Relaxed structures: R-3m RbLaO2(0001) on Fm-3m ZrO2(111)

2 cells of RbLaO2(0001) on 2 of ZrO2(111), with [11-20] along [10-1]; the film is strained by −3.5% and −3.5% in the plane and +2.6% along its normal. The learned potential PET-MAD placed the film on the substrate, for up to three pairs of terminations. DFT then relaxed up to 6 Å on each side of the interface, with the rest of the substrate held and the rest of the film rigid, and the same atoms of each slab alone.

The interface (6 La, 40 O, 6 Rb and 14 Zr atoms), relaxed in r2SCAN+rVV10:
66
Lattice="3.5926 0 0 0 6.2226 0 0 0 56" pbc="T T F"
O 0.003 2.074 7.381
O 1.799 5.186 7.381
Zr 1.795 3.103 8.175
Zr 3.591 6.214 8.175
O 1.798 1.035 8.915
O 0.002 4.146 8.915
O 1.797 3.109 10.323
O 0.001 6.221 10.323
Zr 1.792 1.035 11.069
Zr 3.588 4.146 11.069
O 0.001 2.072 11.797
O 1.797 5.184 11.797
O 1.796 1.037 13.267
O 0 4.148 13.267
Zr 0 2.074 14.001
Zr 1.796 5.186 14.001
O 0 0 14.734
O 1.796 3.111 14.734
O 0 2.074 16.201
O 1.796 5.186 16.201
Zr 0 0 16.934
Zr 1.796 3.111 16.934
O 1.796 1.037 17.667
O 0 4.148 17.667
O 0 0 19.134
O 1.796 3.111 19.134
Zr 1.796 1.037 19.867
Zr 0 4.148 19.867
O 0 2.074 20.601
O 1.796 5.186 20.601
O 1.796 1.087 22.12
O 0 4.108 22.053
Zr 3.592 2.096 22.792
Zr 1.797 5.185 22.806
O 0.001 6.148 23.515
O 1.795 3.194 23.614
O 3.591 1.986 24.914
O 1.796 5.313 25.048
Zr 0.002 0.031 25.669
Zr 1.794 3.1 25.73
O 3.592 4.061 26.454
O 1.792 1.174 26.603
Rb 3.578 2.03 29.245
O 1.781 3.159 31.013
O 3.577 0.266 31.209
La 3.577 4.335 32.163
La 1.781 1.213 32.463
O 1.781 5.288 33.524
O 3.577 2.316 33.633
Rb 3.577 0.182 35.636
Rb 1.781 3.293 35.636
O 1.779 1.218 37.712
O 3.575 4.329 37.712
La 3.575 2.256 38.965
La 1.779 5.368 38.965
O 3.576 0.182 40.216
O 1.78 3.294 40.216
Rb 1.781 1.219 42.292
Rb 3.577 4.33 42.292
O 3.574 2.208 44.27
O 1.779 5.443 44.366
La 1.778 3.307 45.461
La 3.573 0.184 45.732
O 3.578 4.268 46.701
O 1.779 1.347 46.893
Rb 3.578 2.481 48.691

The strained slab of R-3m RbLaO2(0001) alone (6 La, 12 O and 6 Rb atoms), relaxed in r2SCAN+rVV10:
24
Lattice="3.5926 0 0 0 6.2226 0 0 0 33.6" pbc="T T F"
Rb 3.575 2.006 7.121
O 1.779 3.131 8.802
O 3.575 0.251 9.025
La 3.575 4.321 9.997
La 1.779 1.199 10.305
O 1.779 5.269 11.338
O 3.575 2.312 11.453
Rb 3.576 0.174 13.473
Rb 1.78 3.285 13.473
O 1.778 1.21 15.55
O 3.575 4.321 15.55
La 3.575 2.248 16.802
La 1.778 5.36 16.802
O 3.576 0.174 18.053
O 1.779 3.285 18.053
Rb 1.78 1.211 20.129
Rb 3.576 4.322 20.129
O 3.574 2.199 22.107
O 1.778 5.434 22.203
La 1.777 3.299 23.298
La 3.573 0.176 23.569
O 3.577 4.26 24.539
O 1.778 1.339 24.73
Rb 3.577 2.473 26.529
